Relaxed structures from a DFT study of Si2H6 adsorbed on a free sheet of graphene

They can include metastable forms and reference structures, such as a clean host or a free molecule. Learned potentials proposed many of the starting structures, and made any amorphous part.

A slab (C50H6Si2), relaxed in r2SCAN+rVV10 with the first atom held:
58
Lattice="12.2736 0 0 -6.1368 10.6293 0 0 0 21" pbc="T T F"
C 0 0 5.001
C 2.455 0 5.024
C 4.909 0 5.044
C 7.364 0 5.042
C 9.819 0 5.021
C 0 1.417 4.99
C 2.455 1.417 5.015
C 4.909 1.417 5.042
C 7.364 1.417 5.041
C 9.819 1.417 5.014
C -1.227 2.126 4.996
C 1.227 2.126 4.995
C 3.682 2.126 5.031
C 6.137 2.126 5.045
C 8.592 2.126 5.03
C -1.227 3.543 5
C 1.228 3.543 5.001
C 3.682 3.543 5.032
C 6.137 3.543 5.045
C 8.592 3.543 5.032
C -2.455 4.252 5.021
C 0 4.252 5.002
C 2.455 4.252 5.02
C 4.909 4.252 5.042
C 7.364 4.252 5.043
C -2.454 5.669 5.033
C 0 5.669 5.021
C 2.455 5.669 5.03
C 4.91 5.669 5.042
C 7.364 5.669 5.043
C -3.682 6.378 5.041
C -1.227 6.377 5.033
C 1.227 6.378 5.031
C 3.682 6.378 5.038
C 6.137 6.378 5.042
C -3.682 7.795 5.04
C -1.227 7.795 5.042
C 1.227 7.795 5.04
C 3.682 7.795 5.036
C 6.137 7.795 5.035
C -4.909 8.504 5.032
C -2.455 8.504 5.042
C 0 8.503 5.044
C 2.455 8.504 5.038
C 4.909 8.504 5.03
C -4.909 9.921 5.018
C -2.455 9.921 5.039
C 0 9.921 5.046
C 2.455 9.921 5.035
C 4.91 9.921 5.016
H 0.878 0.931 7.897
H 10.175 2.642 7.914
H 2.087 3.021 7.914
H -0.891 4.732 7.895
Si 1.012 2.243 8.582
Si -1.024 3.422 8.582
H 1.43 1.989 9.985
H -1.442 3.677 9.984

A slab (C50H6Si2), relaxed in r2SCAN+rVV10 with the first atom held:
58
Lattice="12.2736 0 0 -6.1368 10.6293 0 0 0 21" pbc="T T F"
C 0 0 5.001
C 2.454 0 5.023
C 4.909 0 5.032
C 7.364 0 5.021
C 9.818 0 5
C 0 1.417 5.006
C 2.454 1.417 5.025
C 4.909 1.417 5.033
C 7.364 1.417 5.023
C 9.819 1.417 5.001
C -1.228 2.126 5.003
C 1.227 2.126 5.019
C 3.682 2.126 5.031
C 6.137 2.126 5.031
C 8.591 2.126 5.015
C -1.228 3.543 5.017
C 1.227 3.543 5.024
C 3.682 3.543 5.031
C 6.137 3.543 5.032
C 8.591 3.543 5.024
C -2.455 4.251 5.025
C 0 4.251 5.024
C 2.454 4.252 5.029
C 4.909 4.252 5.031
C 7.364 4.252 5.03
C -2.455 5.669 5.031
C 0 5.669 5.029
C 2.455 5.669 5.026
C 4.909 5.669 5.025
C 7.364 5.669 5.029
C -3.682 6.377 5.03
C -1.228 6.377 5.032
C 1.227 6.377 5.027
C 3.682 6.378 5.02
C 6.136 6.377 5.024
C -3.682 7.795 5.028
C -1.228 7.795 5.033
C 1.227 7.795 5.025
C 3.682 7.794 5.007
C 6.136 7.795 5.012
C -4.91 8.503 5.018
C -2.455 8.503 5.031
C 0 8.503 5.03
C 2.455 8.503 5.014
C 4.909 8.503 5.001
C -4.91 9.92 5.013
C -2.455 9.92 5.03
C 0 9.92 5.029
C 2.454 9.92 5.011
C 4.909 9.92 4.997
H 8.619 0.645 7.841
H 6.113 9.307 7.843
H 10.756 1.754 8.017
H 3.976 8.2 8.02
Si 9.889 0.703 8.61
Si 4.843 9.251 8.611
H 9.566 1.099 10.005
H 5.165 8.856 10.007

A slab (C50H6Si2), relaxed in r2SCAN+rVV10 with the first atom held:
58
Lattice="12.2736 0 0 -6.1368 10.6293 0 0 0 21" pbc="T T F"
C 0 0 5.001
C 2.455 0 5.016
C 4.909 0 5.024
C 7.364 0 5.019
C 9.819 0 5.004
C 0 1.417 4.999
C 2.455 1.417 5.017
C 4.909 1.417 5.024
C 7.364 1.417 5.018
C 9.819 1.417 5.001
C -1.227 2.126 4.995
C 1.227 2.126 5.01
C 3.682 2.126 5.022
C 6.137 2.126 5.022
C 8.592 2.126 5.011
C -1.227 3.543 5.005
C 1.227 3.543 5.014
C 3.682 3.543 5.021
C 6.137 3.543 5.02
C 8.592 3.543 5.014
C -2.455 4.252 5.011
C 0 4.252 5.012
C 2.455 4.252 5.019
C 4.909 4.252 5.02
C 7.364 4.252 5.017
C -2.455 5.669 5.017
C 0 5.669 5.018
C 2.455 5.669 5.018
C 4.909 5.669 5.014
C 7.364 5.669 5.015
C -3.682 6.377 5.016
C -1.227 6.377 5.019
C 1.227 6.377 5.019
C 3.682 6.378 5.013
C 6.137 6.378 5.011
C -3.682 7.795 5.016
C -1.227 7.795 5.022
C 1.228 7.795 5.02
C 3.682 7.795 5.006
C 6.137 7.795 5.003
C -4.91 8.503 5.008
C -2.455 8.503 5.02
C 0 8.503 5.023
C 2.455 8.503 5.014
C 4.909 8.503 4.998
C -4.909 9.92 5.008
C -2.455 9.92 5.021
C 0 9.92 5.023
C 2.455 9.92 5.013
C 4.909 9.92 4.999
H 11.127 1.883 7.773
H 6.164 8.979 7.803
H 3.747 9.075 7.888
Si 4.999 9.426 8.609
Si 11.245 1.094 9.025
H 0.265 1.428 9.673
H 10.143 1.494 9.938
H 5.017 8.693 9.901
